Relaxed structures: Cc Ga2Se3(010) on Fm-3m BaF2(110)

2 cells of Ga2Se3(010) on 3 of BaF2(110), with [101] along [1-1-2]; the film is strained by −1.6% and −3.0% in the plane and +1.4% along its normal. The learned potential PET-MAD placed the film on the substrate, for up to three pairs of terminations. DFT then relaxed up to 6 Å on each side of the interface, with the rest of the substrate held and the rest of the film rigid, and the same atoms of each slab alone.

The interface (27 Ba, 54 F, 32 Ga and 48 Se atoms), relaxed in r2SCAN+rVV10:
161
Lattice="4.3524 6.1552 0 -8.7048 6.1552 0 0 0 56" pbc="T T F"
Ba -0.001 0 7.046
F -6.527 4.73 6.958
F -2.175 4.73 6.958
F 2.177 4.73 6.958
Ba -4.354 6.155 7.046
Ba -0.001 6.155 7.046
F -6.528 7.579 6.969
F -2.176 7.579 6.969
F 2.176 7.579 6.969
Ba -2.179 3.079 9.024
Ba 2.174 3.079 9.024
Ba -2.179 9.234 9.024
F 0 1.529 9.103
F -4.354 4.629 9.102
F -0.001 4.629 9.102
F -4.352 7.684 9.103
F 0 7.684 9.103
F -4.354 10.784 9.102
Ba -0.002 0 11.297
F -2.177 1.545 11.265
F -2.175 4.61 11.265
F 2.177 4.61 11.265
Ba -4.354 6.156 11.297
Ba -0.002 6.156 11.297
F -6.53 7.7 11.265
F -2.177 7.7 11.265
F -2.176 10.765 11.265
F 0 1.539 13.463
Ba -2.176 3.078 13.463
Ba 2.176 3.078 13.463
F -4.352 4.616 13.463
F 0 4.616 13.463
F -4.352 7.694 13.463
F 0 7.694 13.463
Ba -2.176 9.233 13.463
F -4.352 10.772 13.463
Ba 0 0 15.64
F -2.176 1.539 15.64
F -6.529 4.616 15.64
F -2.176 4.616 15.64
F 2.176 4.616 15.64
Ba -4.352 6.155 15.64
Ba 0 6.155 15.64
F -6.529 7.694 15.64
F -2.176 7.694 15.64
F 0 1.539 17.816
Ba -2.176 3.078 17.816
Ba 2.176 3.078 17.816
F -4.352 4.616 17.816
F 0 4.616 17.816
F -4.352 7.694 17.816
F 0 7.694 17.816
Ba -2.176 9.233 17.816
F -4.352 10.772 17.816
F -6.544 4.629 19.993
F -2.202 4.645 19.976
Ba 0.015 6.14 19.955
Ba -4.366 6.181 20.004
Ba 4.341 6.154 20.042
F -6.549 7.7 20.024
F -2.176 7.724 20.015
F 2.182 7.682 19.969
F 2.216 4.573 20.052
F 0.042 4.603 22.092
F -0.02 7.744 22.057
F -0.093 1.531 22.224
Ba -2.197 3.112 22.158
F -4.435 4.7 22.242
F -4.288 7.75 22.166
Ba -2.162 9.27 22.153
Ba -6.553 9.155 22.274
F -4.33 10.793 22.382
F -6.572 6.936 23.815
F -2.135 4.834 24.021
Ba -0.037 6.231 24.142
F 2.121 7.656 24.217
Ba -4.162 6.267 24.344
F -2.134 7.783 24.255
F 2.041 4.633 24.371
Ba 4.123 6.203 24.439
F -5.229 4.087 25.603
Se -1.667 3.473 26.944
Se -3.985 9.62 26.882
Ga -6.188 4.393 27.122
Se -6.144 6.774 27.119
Se 0.762 6.666 27.337
Ga 0.269 4.423 27.739
Ga -2.639 4.136 29.036
Se -2.859 6.606 28.991
Ga -4.731 10.306 29.033
Se -0.634 0.451 29.072
Se -5.01 3.627 29.149
Ga -7.052 7.289 29.212
Ga -0.589 7.385 29.156
Se 1.638 3.538 29.457
Ga -1.659 1.318 31.113
Se -1.609 3.644 31.096
Ga -3.808 7.465 31.096
Se -3.689 9.78 31.081
Se -5.988 6.38 31.193
Se 0.477 6.448 31.153
Se -2.755 6.42 33.044
Se 3.773 6.42 33.044
Se -4.836 3.633 33.066
Se 1.693 3.633 33.066
Ga -7.094 7.467 33.094
Ga -0.565 7.467 33.094
Se -1.756 3.552 34.949
Se -3.932 9.707 34.949
Ga 0.571 4.209 35.036
Ga -1.605 10.365 35.036
Ga -3.781 7.287 35.09
Ga 2.748 7.287 35.09
Se -6.108 6.63 35.176
Se 0.421 6.63 35.176
Ga -2.741 4.39 37.031
Ga -4.917 10.545 37.031
Se -0.482 0.555 37.06
Se 1.597 3.343 37.081
Se -2.658 6.71 37.06
Se -0.579 9.498 37.081
Se -1.667 3.342 38.96
Ga -6.005 4.39 39.01
Ga 0.523 4.39 39.01
Se -5.924 6.71 38.981
Se 0.605 6.71 38.981
Se -3.843 9.498 38.96
Se -0.668 0.475 40.865
Se -2.844 6.63 40.865
Ga -2.693 4.209 41.005
Ga -7.046 7.287 40.951
Ga -0.517 7.287 40.951
Ga -4.869 10.364 41.005
Se -5.02 3.553 41.091
Se 1.509 3.553 41.091
Ga -1.653 1.312 42.947
Ga -3.829 7.467 42.947
Se -1.57 3.632 42.975
Se -6.019 6.42 42.997
Se 0.509 6.42 42.997
Se -3.746 9.788 42.975
Se -4.866 3.632 44.893
Se 1.663 3.632 44.893
Se -2.749 6.421 44.872
Se 3.78 6.421 44.872
Ga -7.075 7.468 44.945
Ga -0.546 7.468 44.945
Se -1.73 3.548 46.674
Se -3.907 9.703 46.674
Ga -1.628 1.151 46.897
Ga 0.618 4.15 46.934
Ga -3.804 7.306 46.897
Ga -1.558 10.306 46.934
Se -6.102 6.602 47.011
Se 0.426 6.602 47.011
Ga -3.102 4.475 48.415
Ga -5.278 10.63 48.415
Se -0.483 0.537 48.872
Se -2.659 6.693 48.872
Se 1.484 3.423 49.029
Se -0.693 9.578 49.029

The strained slab of Cc Ga2Se3(010) alone (32 Ga and 48 Se atoms), relaxed in r2SCAN+rVV10:
80
Lattice="4.3524 6.1552 0 -8.7048 6.1552 0 0 0 35.84" pbc="T T F"
Se -1.805 3.418 6.913
Se -3.981 9.573 6.913
Se -5.939 6.708 7.061
Se 0.59 6.708 7.061
Ga 0.141 4.485 7.501
Ga -2.035 10.64 7.501
Se -2.866 6.617 8.932
Se 3.663 6.617 8.932
Ga -2.661 4.168 9.012
Ga -7.095 7.312 9.043
Ga -0.567 7.312 9.043
Ga -4.837 10.324 9.012
Se -5.008 3.558 9.24
Se 1.521 3.558 9.24
Ga -1.659 1.325 11.009
Se -1.609 3.647 11.047
Ga -3.835 7.48 11.009
Se -3.785 9.803 11.047
Se -6.037 6.428 11.062
Se 0.491 6.428 11.062
Se -2.775 6.428 12.945
Se 3.754 6.428 12.945
Se -4.855 3.641 12.966
Se 1.673 3.641 12.966
Ga -7.113 7.476 12.995
Ga -0.585 7.476 12.995
Se -1.775 3.561 14.85
Se -3.952 9.716 14.85
Ga 0.551 4.218 14.936
Ga -1.625 10.373 14.936
Ga -3.801 7.295 14.99
Ga 2.728 7.295 14.99
Se -6.128 6.639 15.076
Se 0.401 6.639 15.076
Ga -2.76 4.398 16.931
Ga -4.937 10.553 16.931
Se -0.502 0.563 16.96
Se 1.578 3.351 16.981
Se -2.678 6.718 16.96
Se -0.598 9.506 16.981
Se -1.687 3.351 18.86
Ga -6.025 4.398 18.91
Ga 0.503 4.398 18.91
Se -5.943 6.719 18.881
Se 0.585 6.719 18.881
Se -3.863 9.506 18.86
Se -2.864 6.638 20.765
Se 3.665 6.638 20.765
Ga -2.713 4.217 20.905
Ga -7.065 7.295 20.852
Ga -0.537 7.295 20.852
Ga -4.889 10.372 20.905
Se 1.489 3.561 20.992
Se -0.687 9.716 20.992
Ga -1.672 1.32 22.847
Ga -3.849 7.475 22.847
Se -1.59 3.641 22.875
Se -6.039 6.428 22.897
Se 0.49 6.428 22.897
Se -3.766 9.796 22.875
Se -4.885 3.64 24.793
Se 1.643 3.64 24.793
Se -2.769 6.429 24.772
Se 3.76 6.429 24.772
Ga -7.094 7.476 24.845
Ga -0.566 7.476 24.845
Se -1.75 3.556 26.574
Se -3.926 9.711 26.574
Ga 0.598 4.159 26.834
Ga -3.824 7.314 26.797
Ga 2.705 7.314 26.797
Ga -1.578 10.314 26.834
Se -6.122 6.61 26.911
Se 0.406 6.61 26.911
Ga -3.121 4.484 28.316
Ga -5.298 10.639 28.316
Se -0.502 0.546 28.773
Se -2.679 6.701 28.773
Se 1.464 3.431 28.929
Se -0.712 9.587 28.929
